Relaxed structures from a DFT study of interstitial C at the 1/2⟨111⟩ screw dislocation in Mo (Im-3m)

They can include metastable forms and reference structures, such as a clean host or a free molecule. Learned potentials proposed many of the starting structures, and made any amorphous part.

The defect in the dipole's cell (CMo693), relaxed in PBEsol with the first 486 atoms held:
694
Lattice="26.8772 -24.396 1.3538 26.8772 24.396 -1.3538 0 0 8.1315" pbc="T T T"
Mo 27.551 21.079 -1.038
Mo 37.763 12.198 -0.619
Mo 18.612 9.994 -0.378
Mo 33.944 9.976 -0.445
Mo 33.944 14.419 -0.445
Mo 18.619 5.584 -0.28
Mo 22.465 7.778 -0.258
Mo 30.125 7.75 -0.296
Mo 26.304 9.98 -0.275
Mo 22.466 12.197 -0.3
Mo 30.128 12.197 -0.337
Mo 26.304 14.414 -0.275
Mo 22.464 16.616 -0.258
Mo 30.125 16.645 -0.294
Mo 26.291 5.543 -0.197
Mo 26.291 18.851 -0.195
Mo 30.104 21.093 -0.162
Mo 18.591 1.157 -0.052
Mo 9.552 3.385 -0.087
Mo 22.445 3.35 -0.132
Mo 26.25 1.105 -0.048
Mo 26.25 23.29 -0.046
Mo 9.573 7.785 0.066
Mo 18.54 -3.298 0.217
Mo 14.756 -1.093 0.219
Mo 13.46 5.582 0.335
Mo 13.452 9.99 0.295
Mo 36.489 9.981 0.348
Mo 36.489 14.414 0.348
Mo 4.481 -1.073 0.375
Mo 50.574 -1.123 0.409
Mo 14.707 -5.544 0.492
Mo 8.275 1.167 0.533
Mo 17.328 7.789 0.514
Mo 32.672 7.75 0.537
Mo 17.321 12.197 0.467
Mo 32.672 12.197 0.495
Mo 32.671 16.646 0.538
Mo 4.43 3.369 0.609
Mo 21.183 9.991 0.593
Mo 28.854 9.975 0.601
Mo 25.027 12.197 0.622
Mo 21.183 14.403 0.593
Mo 28.854 14.42 0.602
Mo 10.887 -7.77 0.749
Mo 13.476 1.164 0.683
Mo 17.332 3.379 0.684
Mo 28.844 5.531 0.683
Mo 21.181 5.573 0.682
Mo 25.023 7.767 0.661
Mo 25.022 16.627 0.661
Mo 28.843 18.864 0.685
Mo 10.882 -3.336 0.824
Mo 24.998 3.333 0.777
Mo 8.274 5.585 0.841
Mo 24.997 21.062 0.779
Mo 24.946 -1.106 0.948
Mo 21.143 1.14 0.86
Mo 7.066 -5.528 0.996
Mo 17.288 -1.068 1.019
Mo 24.905 -18.852 1.096
Mo 24.905 -5.544 1.097
Mo 21.092 -3.304 1.065
Mo 12.16 3.405 1.129
Mo 12.16 7.783 1.13
Mo 39.037 9.986 1.128
Mo 32.578 -18.811 1.182
Mo 21.071 -16.646 1.194
Mo 28.732 -16.617 1.158
Mo 24.893 -14.415 1.175
Mo 21.069 -12.198 1.237
Mo 28.731 -12.198 1.2
Mo 24.893 -9.98 1.175
Mo 21.071 -7.75 1.196
Mo 28.732 -7.779 1.159
Mo 7.031 -1.067 1.238
Mo 17.253 -14.42 1.345
Mo 32.585 -14.402 1.279
Mo 17.252 -9.977 1.346
Mo 17.254 -5.528 1.26
Mo 16.033 9.992 1.327
Mo 35.216 12.198 1.302
Mo 35.217 16.638 1.335
Mo 13.438 -3.337 1.432
Mo 3.176 1.141 1.397
Mo 16.046 5.584 1.418
Mo 31.4 9.973 1.448
Mo 31.4 14.422 1.449
Mo 13.434 -12.198 1.52
Mo 13.433 -7.771 1.506
Mo 19.9 7.787 1.502
Mo 23.747 9.985 1.53
Mo 19.897 12.197 1.456
Mo 27.58 12.197 1.513
Mo 23.747 14.409 1.53
Mo 31.394 18.871 1.538
Mo 10.846 1.166 1.581
Mo 6.988 3.379 1.576
Mo 19.891 3.368 1.649
Mo 23.737 5.558 1.61
Mo 27.576 7.757 1.552
Mo 27.576 16.637 1.553
Mo 23.736 18.836 1.611
Mo 16.045 1.166 1.726
Mo 27.551 3.316 1.671
Mo 27.551 21.079 1.672
Mo 27.5 -23.273 1.845
Mo 9.613 -5.544 1.763
Mo 27.5 -1.123 1.845
Mo 23.697 1.122 1.766
Mo 23.645 -21.079 1.938
Mo 23.645 -3.317 1.94
Mo 19.838 -1.074 1.882
Mo 10.861 5.582 1.923
Mo 41.585 9.981 1.909
Mo 27.46 -18.837 2
Mo 27.46 -5.559 2.001
Mo 5.78 -3.297 2.04
Mo 9.564 -1.092 2.039
Mo 23.621 -16.638 2.058
Mo 31.297 -16.608 2.109
Mo 27.449 -14.409 2.081
Mo 23.616 -12.198 2.098
Mo 27.449 -9.986 2.081
Mo 23.62 -7.758 2.059
Mo 19.802 -5.525 2.075
Mo 15.989 -3.308 2.129
Mo 37.763 12.198 2.091
Mo 19.796 -14.423 2.162
Mo 31.3 -12.198 2.155
Mo 19.796 -9.974 2.163
Mo 1.927 -1.089 2.201
Mo 14.747 7.785 2.193
Mo 35.164 -14.403 2.285
Mo 15.981 -12.198 2.309
Mo 15.98 -7.759 2.277
Mo 51.823 1.105 2.303
Mo 5.729 1.157 2.31
Mo 14.768 3.384 2.347
Mo 18.612 9.994 2.332
Mo 33.944 9.976 2.265
Mo 33.944 14.419 2.266
Mo 18.619 5.584 2.431
Mo 30.125 7.75 2.415
Mo 26.304 9.98 2.436
Mo 22.466 12.197 2.411
Mo 30.128 12.197 2.373
Mo 26.304 14.414 2.436
Mo 30.125 16.645 2.417
Mo 12.16 -9.986 2.483
Mo 12.16 -5.555 2.483
Mo 12.159 -1.109 2.486
Mo 26.291 5.543 2.514
Mo 22.465 7.778 2.452
Mo 22.464 16.616 2.452
Mo 26.291 18.851 2.515
Mo 30.104 21.093 2.549
Mo 9.552 3.385 2.624
Mo 22.445 3.35 2.579
Mo 26.25 1.105 2.663
Mo 18.591 1.157 2.659
Mo 26.25 23.29 2.665
Mo 26.199 -21.062 2.832
Mo 8.331 -3.307 2.838
Mo 26.198 -3.333 2.834
Mo 22.392 -1.089 2.766
Mo 9.573 7.785 2.777
Mo 22.353 -18.865 2.926
Mo 30.016 -18.822 2.929
Mo 26.174 -16.628 2.949
Mo 26.174 -7.768 2.95
Mo 22.352 -5.531 2.928
Mo 18.54 -3.298 2.928
Mo 14.756 -1.093 2.93
Mo 22.342 -14.42 3.009
Mo 30.013 -14.404 3.018
Mo 26.17 -12.198 2.989
Mo 22.342 -9.975 3.01
Mo 30.013 -9.992 3.018
Mo 13.46 5.582 3.046
Mo 13.452 9.99 3.005
Mo 18.525 -16.647 3.072
Mo 33.869 -16.606 3.099
Mo 18.525 -12.198 3.116
Mo 33.875 -12.198 3.144
Mo 18.525 -7.75 3.074
Mo 4.481 -1.073 3.086
Mo 50.574 -1.123 3.12
Mo 36.489 9.981 3.058
Mo 36.489 14.414 3.059
Mo 14.707 -5.544 3.203
Mo 8.275 1.167 3.243
Mo 17.328 7.789 3.224
Mo 32.672 7.75 3.247
Mo 17.321 12.197 3.178
Mo 32.672 12.197 3.205
Mo 32.671 16.646 3.249
Mo 37.745 -14.406 3.317
Mo 14.708 -9.982 3.263
Mo 4.43 3.369 3.32
Mo 21.183 9.991 3.303
Mo 28.854 9.975 3.312
Mo 25.027 12.197 3.332
Mo 21.183 14.403 3.303
Mo 28.854 14.42 3.313
Mo 13.476 1.164 3.394
Mo 17.332 3.379 3.394
Mo 28.844 5.531 3.393
Mo 21.181 5.573 3.393
Mo 25.023 7.767 3.371
Mo 25.022 16.627 3.372
Mo 28.844 18.864 3.396
Mo 10.887 -7.77 3.459
Mo 10.882 -3.336 3.535
Mo 24.998 3.333 3.488
Mo 24.997 21.062 3.489
Mo 21.143 1.14 3.571
Mo 8.274 5.585 3.552
Mo 28.753 -21.045 3.743
Mo 7.066 -5.528 3.707
Mo 17.288 -1.068 3.73
Mo 24.946 -1.106 3.658
Mo 24.905 -18.852 3.806
Mo 24.905 -5.544 3.808
Mo 21.092 -3.304 3.775
Mo 12.16 3.405 3.839
Mo 12.16 7.783 3.84
Mo 39.037 9.986 3.839
Mo 32.578 -18.811 3.893
Mo 21.071 -16.646 3.905
Mo 28.732 -16.617 3.869
Mo 24.893 -14.415 3.885
Mo 21.069 -12.198 3.948
Mo 28.731 -12.198 3.911
Mo 24.893 -9.98 3.886
Mo 21.071 -7.75 3.906
Mo 28.732 -7.779 3.869
Mo 7.031 -1.067 3.949
Mo 32.585 -14.402 3.989
Mo 17.254 -5.528 3.97
Mo 16.033 9.992 4.037
Mo 35.216 12.198 4.013
Mo 35.217 16.638 4.045
Mo 17.253 -14.42 4.055
Mo 17.253 -9.977 4.056
Mo 13.438 -3.337 4.143
Mo 3.176 1.141 4.108
Mo 16.046 5.584 4.129
Mo 13.434 -12.198 4.23
Mo 13.433 -7.771 4.217
Mo 19.9 7.787 4.213
Mo 23.747 9.985 4.24
Mo 31.4 9.973 4.158
Mo 19.897 12.197 4.166
Mo 27.58 12.197 4.223
Mo 23.747 14.409 4.24
Mo 31.4 14.422 4.159
Mo 31.394 18.871 4.248
Mo 10.846 1.166 4.292
Mo 6.988 3.379 4.286
Mo 23.737 5.558 4.321
Mo 27.576 7.757 4.262
Mo 27.576 16.637 4.264
Mo 23.736 18.836 4.321
Mo 16.045 1.166 4.437
Mo 27.551 3.316 4.381
Mo 19.891 3.368 4.359
Mo 27.551 21.079 4.383
Mo 9.613 -5.544 4.473
Mo 23.697 1.122 4.476
Mo 27.5 -23.273 4.556
Mo 23.645 -21.079 4.649
Mo 19.838 -1.074 4.593
Mo 27.5 -1.123 4.556
Mo 10.861 5.582 4.634
Mo 41.585 9.981 4.619
Mo 27.46 -18.837 4.71
Mo 27.46 -5.559 4.711
Mo 23.645 -3.317 4.651
Mo 9.564 -1.092 4.749
Mo 23.621 -16.638 4.768
Mo 31.297 -16.608 4.82
Mo 27.449 -14.409 4.792
Mo 23.616 -12.198 4.809
Mo 27.449 -9.986 4.792
Mo 23.62 -7.758 4.77
Mo 19.802 -5.525 4.785
Mo 5.78 -3.298 4.751
Mo 15.989 -3.308 4.839
Mo 37.763 12.198 4.802
Mo 19.796 -14.423 4.873
Mo 31.3 -12.198 4.865
Mo 19.796 -9.974 4.874
Mo 1.927 -1.089 4.911
Mo 14.747 7.785 4.903
Mo 35.164 -14.403 4.996
Mo 15.981 -12.198 5.019
Mo 15.98 -7.759 4.987
Mo 51.823 1.105 5.013
Mo 5.729 1.157 5.021
Mo 18.612 9.994 5.043
Mo 33.944 9.976 4.976
Mo 33.944 14.419 4.976
Mo 14.768 3.384 5.058
Mo 18.619 5.584 5.141
Mo 30.125 7.75 5.125
Mo 26.304 9.98 5.146
Mo 22.466 12.197 5.121
Mo 30.128 12.197 5.084
Mo 26.304 14.414 5.146
Mo 30.125 16.645 5.127
Mo 12.16 -9.986 5.193
Mo 12.16 -5.555 5.193
Mo 12.159 -1.109 5.196
Mo 26.291 5.543 5.224
Mo 22.465 7.778 5.163
Mo 22.464 16.616 5.163
Mo 26.291 18.851 5.226
Mo 9.552 3.385 5.334
Mo 22.445 3.35 5.289
Mo 30.104 21.093 5.259
Mo 26.25 1.105 5.373
Mo 18.591 1.157 5.369
Mo 26.25 23.29 5.375
Mo 26.199 -21.062 5.543
Mo 8.331 -3.307 5.549
Mo 26.198 -3.333 5.544
Mo 22.392 -1.089 5.476
Mo 9.573 7.785 5.487
Mo 22.353 -18.865 5.636
Mo 30.016 -18.822 5.64
Mo 22.352 -5.531 5.639
Mo 18.54 -3.298 5.638
Mo 14.756 -1.093 5.64
Mo 26.174 -16.628 5.66
Mo 22.342 -14.42 5.719
Mo 30.013 -14.404 5.729
Mo 26.17 -12.198 5.7
Mo 22.342 -9.975 5.72
Mo 30.013 -9.992 5.729
Mo 26.174 -7.768 5.661
Mo 13.452 9.99 5.716
Mo 18.525 -16.647 5.783
Mo 33.869 -16.606 5.809
Mo 18.525 -12.198 5.827
Mo 18.525 -7.75 5.785
Mo 4.481 -1.073 5.796
Mo 50.574 -1.123 5.83
Mo 13.46 5.582 5.756
Mo 36.489 9.981 5.769
Mo 36.489 14.414 5.769
Mo 33.875 -12.198 5.854
Mo 14.707 -5.544 5.913
Mo 17.328 7.789 5.935
Mo 17.321 12.197 5.888
Mo 32.672 12.197 5.916
Mo 37.745 -14.406 6.027
Mo 14.708 -9.982 5.973
Mo 8.275 1.167 5.954
Mo 4.43 3.369 6.03
Mo 32.672 7.75 5.958
Mo 21.183 9.991 6.014
Mo 28.854 9.975 6.022
Mo 25.027 12.197 6.043
Mo 21.183 14.403 6.014
Mo 28.854 14.42 6.024
Mo 32.671 16.646 5.96
Mo 13.476 1.164 6.105
Mo 17.332 3.379 6.105
Mo 28.844 5.531 6.104
Mo 21.181 5.573 6.103
Mo 25.023 7.767 6.082
Mo 25.022 16.627 6.083
Mo 28.844 18.864 6.107
Mo 10.887 -7.77 6.17
Mo 10.882 -3.336 6.245
Mo 24.998 3.333 6.198
Mo 24.997 21.062 6.2
Mo 21.143 1.14 6.281
Mo 8.274 5.585 6.262
Mo 7.066 -5.528 6.417
Mo 17.288 -1.068 6.44
Mo 24.946 -1.106 6.369
Mo 28.753 -21.045 6.454
Mo 24.905 -18.852 6.517
Mo 24.905 -5.544 6.518
Mo 21.092 -3.304 6.486
Mo 39.037 9.986 6.549
Mo 32.578 -18.811 6.603
Mo 21.071 -16.646 6.615
Mo 28.732 -16.617 6.579
Mo 24.893 -14.415 6.596
Mo 28.731 -12.198 6.621
Mo 24.893 -9.98 6.596
Mo 21.071 -7.75 6.617
Mo 28.732 -7.779 6.58
Mo 12.16 3.405 6.55
Mo 12.16 7.783 6.551
Mo 32.585 -14.402 6.7
Mo 21.069 -12.198 6.658
Mo 17.254 -5.528 6.681
Mo 7.031 -1.067 6.659
Mo 16.033 9.992 6.748
Mo 35.216 12.198 6.724
Mo 17.253 -14.42 6.766
Mo 17.253 -9.977 6.767
Mo 3.176 1.141 6.819
Mo 16.046 5.584 6.839
Mo 35.217 16.638 6.756
Mo 13.434 -12.198 6.941
Mo 13.433 -7.771 6.927
Mo 13.438 -3.337 6.854
Mo 19.9 7.787 6.924
Mo 31.4 9.973 6.869
Mo 19.897 12.197 6.877
Mo 27.58 12.197 6.934
Mo 31.4 14.422 6.87
Mo 10.846 1.166 7.003
Mo 6.988 3.379 6.997
Mo 23.737 5.558 7.032
Mo 27.576 7.757 6.973
Mo 23.747 9.985 6.951
Mo 23.747 14.409 6.951
Mo 27.576 16.637 6.974
Mo 23.736 18.836 7.032
Mo 31.394 18.871 6.959
Mo 16.045 1.166 7.148
Mo 27.551 3.316 7.092
Mo 19.891 3.368 7.07
Mo 9.613 -5.544 7.184
Mo 23.697 1.122 7.187
Mo 27.5 -23.273 7.266
Mo 19.838 -1.074 7.304
Mo 27.5 -1.123 7.266
Mo 10.861 5.582 7.345
Mo 41.585 9.981 7.329
Mo 23.645 -21.079 7.359
Mo 27.46 -18.837 7.421
Mo 27.46 -5.559 7.421
Mo 23.645 -3.317 7.361
Mo 23.621 -16.638 7.479
Mo 31.297 -16.608 7.53
Mo 27.449 -14.409 7.502
Mo 23.616 -12.198 7.519
Mo 27.449 -9.986 7.502
Mo 23.62 -7.758 7.48
Mo 19.802 -5.525 7.496
Mo 5.78 -3.297 7.462
Mo 15.989 -3.308 7.55
Mo 9.564 -1.092 7.46
Mo 19.796 -14.423 7.583
Mo 31.3 -12.198 7.575
Mo 19.796 -9.974 7.584
Mo 1.927 -1.089 7.622
Mo 14.747 7.785 7.614
Mo 35.164 -14.403 7.705
Mo 15.981 -12.198 7.729
Mo 15.98 -7.759 7.698
Mo 51.823 1.105 7.724
Mo 5.729 1.157 7.732
Mo 14.768 3.384 7.769
Mo 12.16 -9.986 7.904
Mo 12.16 -5.555 7.904
Mo 12.159 -1.109 7.907
Mo 22.392 -1.089 8.187
Mo 26.199 -21.062 8.253
Mo 22.353 -18.865 8.346
Mo 22.352 -5.531 8.349
Mo 8.33 -3.307 8.26
Mo 26.198 -3.333 8.254
Mo 30.016 -18.822 8.35
Mo 26.174 -16.628 8.37
Mo 22.342 -14.42 8.429
Mo 30.013 -14.404 8.439
Mo 26.17 -12.198 8.41
Mo 22.342 -9.975 8.43
Mo 30.013 -9.992 8.439
Mo 26.174 -7.768 8.371
Mo 18.525 -16.647 8.493
Mo 33.869 -16.606 8.519
Mo 18.525 -12.198 8.537
Mo 18.525 -7.75 8.495
Mo 33.875 -12.198 8.564
Mo 37.745 -14.406 8.737
Mo 14.708 -9.982 8.684
Mo 28.753 -21.045 9.164
Mo 14.742 12.195 -0.548
Mo 18.614 14.399 -0.373
Mo 30.103 3.306 -0.174
Mo 44.134 5.533 -0.083
Mo 40.316 3.335 0.094
Mo 40.31 7.77 0.154
Mo 46.769 -3.369 0.317
Mo 36.49 5.549 0.397
Mo 42.982 -1.144 0.476
Mo 37.743 -9.997 0.602
Mo 37.725 -5.618 0.557
Mo 36.445 1.106 0.619
Mo 46.721 1.079 0.55
Mo 32.654 3.304 0.661
Mo 46.683 5.527 0.726
Mo 21.181 18.821 0.693
Mo 41.629 -7.79 0.845
Mo 28.804 1.09 0.836
Mo 42.868 3.316 0.802
Mo 32.608 -1.154 0.907
Mo 42.857 7.76 0.926
Mo 28.752 -3.35 1.023
Mo 45.499 -5.586 1.095
Mo 41.668 -3.383 1.065
Mo 39.035 1.119 1.122
Mo 39.036 5.556 1.127
Mo 32.573 -5.587 1.155
Mo 36.44 -3.39 1.185
Mo 49.32 -3.351 1.23
Mo 32.582 -9.995 1.272
Mo 45.478 -1.154 1.347
Mo 35.217 7.76 1.33
Mo 16.036 14.4 1.332
Mo 36.454 -12.2 1.448
Mo 36.442 -7.795 1.406
Mo 49.271 1.089 1.419
Mo 35.206 3.316 1.451
Mo 31.393 5.528 1.529
Mo 19.903 16.606 1.51
Mo 41.628 1.11 1.646
Mo 45.419 3.304 1.594
Mo 40.33 -9.995 1.651
Mo 40.347 -5.6 1.71
Mo 31.357 1.078 1.702
Mo 35.154 -1.153 1.792
Mo 44.21 -7.793 1.881
Mo 31.307 -3.37 1.937
Mo 41.583 5.545 1.861
Mo 31.293 -7.788 2.101
Mo 44.217 -3.386 2.092
Mo 37.764 7.77 2.103
Mo 35.138 -5.592 2.163
Mo 48.02 -1.14 2.233
Mo 37.759 3.342 2.162
Mo 14.743 12.195 2.163
Mo 35.16 -9.995 2.278
Mo 40.385 -1.123 2.3
Mo 33.941 5.532 2.339
Mo 18.614 14.4 2.338
Mo 44.171 1.08 2.422
Mo 47.971 3.305 2.429
Mo 39.037 -12.2 2.482
Mo 39.037 -7.795 2.481
Mo 39.037 -3.424 2.481
Mo 33.903 1.08 2.542
Mo 30.103 3.306 2.536
Mo 44.133 5.531 2.627
Mo 30.054 -1.139 2.732
Mo 37.687 -1.12 2.661
Mo 42.935 -5.592 2.799
Mo 40.314 3.341 2.803
Mo 30.014 -5.574 2.917
Mo 33.857 -3.385 2.871
Mo 40.31 7.77 2.863
Mo 46.766 -3.371 3.027
Mo 33.863 -7.792 3.082
Mo 36.49 5.546 3.106
Mo 42.92 -1.154 3.17
Mo 37.743 -9.995 3.312
Mo 37.726 -5.6 3.253
Mo 36.446 1.111 3.318
Mo 46.718 1.077 3.262
Mo 32.655 3.304 3.37
Mo 46.682 5.528 3.436
Mo 21.181 18.821 3.403
Mo 28.803 1.089 3.546
Mo 42.867 3.315 3.514
Mo 41.631 -7.796 3.556
Mo 32.596 -1.153 3.616
Mo 42.858 7.759 3.637
Mo 28.753 -3.35 3.735
Mo 45.5 -5.589 3.808
Mo 41.633 -3.391 3.777
Mo 39.04 1.119 3.84
Mo 39.037 5.556 3.84
Mo 32.574 -5.586 3.868
Mo 36.406 -3.382 3.897
Mo 49.321 -3.351 3.941
Mo 32.582 -9.996 3.983
Mo 35.217 7.76 4.041
Mo 16.037 14.4 4.044
Mo 36.444 -7.79 4.118
Mo 45.465 -1.154 4.057
Mo 49.27 1.089 4.129
Mo 36.455 -12.2 4.159
Mo 35.205 3.317 4.163
Mo 31.392 5.528 4.239
Mo 19.903 16.606 4.221
Mo 41.628 1.105 4.344
Mo 45.42 3.303 4.304
Mo 40.33 -9.997 4.361
Mo 40.348 -5.618 4.406
Mo 31.353 1.08 4.413
Mo 35.093 -1.142 4.488
Mo 44.211 -7.794 4.59
Mo 31.304 -3.368 4.647
Mo 41.584 5.549 4.569
Mo 31.293 -7.789 4.81
Mo 44.206 -3.378 4.794
Mo 37.764 7.77 4.813
Mo 35.146 -5.592 4.872
Mo 48.022 -1.14 4.941
Mo 37.758 3.336 4.871
Mo 14.742 12.195 4.873
Mo 35.159 -9.998 4.987
Mo 40.37 -1.14 4.997
Mo 33.94 5.534 5.048
Mo 18.614 14.4 5.049
Mo 38.982 -3.478 5.143
Mo 44.165 1.075 5.129
Mo 47.971 3.306 5.139
Mo 39.037 -12.201 5.193
Mo 39.035 -7.794 5.191
Mo 30.102 3.306 5.246
Mo 37.56 -1.049 5.285
Mo 33.899 1.083 5.254
Mo 44.133 5.531 5.338
Mo 30.052 -1.14 5.444
Mo 42.929 -5.588 5.511
Mo 40.308 3.331 5.516
Mo 30.015 -5.574 5.629
Mo 33.862 -3.379 5.59
Mo 40.31 7.771 5.575
Mo 46.767 -3.368 5.737
Mo 33.864 -7.793 5.793
Mo 36.489 5.547 5.818
Mo 42.917 -1.158 5.881
Mo 37.743 -9.996 6.023
Mo 37.731 -5.604 5.981
Mo 36.431 1.121 6.043
Mo 46.717 1.077 5.971
Mo 32.651 3.307 6.083
Mo 46.682 5.527 6.147
Mo 21.181 18.821 6.113
Mo 42.87 3.321 6.22
Mo 41.632 -7.797 6.266
Mo 32.597 -1.154 6.334
Mo 28.804 1.09 6.258
Mo 42.857 7.759 6.348
Mo 28.752 -3.35 6.446
Mo 45.497 -5.586 6.516
Mo 41.653 -3.394 6.479
C 39.038 -1.853 6.547
Mo 39.038 1.112 6.547
Mo 39.037 5.555 6.549
Mo 32.576 -5.585 6.579
Mo 36.42 -3.393 6.614
Mo 32.583 -9.996 6.693
Mo 49.321 -3.35 6.65
Mo 36.441 -7.796 6.828
Mo 45.476 -1.154 6.761
Mo 49.27 1.089 6.839
Mo 35.217 7.76 6.751
Mo 16.037 14.398 6.755
Mo 36.455 -12.2 6.869
Mo 35.203 3.322 6.877
Mo 31.392 5.528 6.95
Mo 19.903 16.606 6.932
Mo 45.422 3.306 7.013
Mo 40.331 -9.996 7.072
Mo 40.342 -5.604 7.114
Mo 31.357 1.078 7.125
Mo 41.644 1.121 7.052
Mo 35.156 -1.157 7.214
Mo 44.21 -7.794 7.301
Mo 41.584 5.546 7.28
Mo 31.306 -3.367 7.358
Mo 31.293 -7.789 7.521
Mo 44.212 -3.38 7.504
Mo 37.764 7.771 7.524
Mo 35.144 -5.587 7.583
Mo 37.766 3.331 7.581
Mo 35.159 -9.996 7.697
Mo 48.022 -1.14 7.652
Mo 40.516 -1.049 7.81
Mo 44.175 1.083 7.841
Mo 33.941 5.531 7.76
Mo 39.036 -12.201 7.903
Mo 39.039 -7.794 7.903
Mo 47.972 3.306 7.85
Mo 39.091 -3.478 7.95
Mo 33.909 1.075 7.966
Mo 37.705 -1.138 8.095
Mo 42.927 -5.592 8.222
Mo 30.052 -1.139 8.155
Mo 30.015 -5.574 8.339
Mo 33.868 -3.378 8.301
Mo 33.862 -7.794 8.504
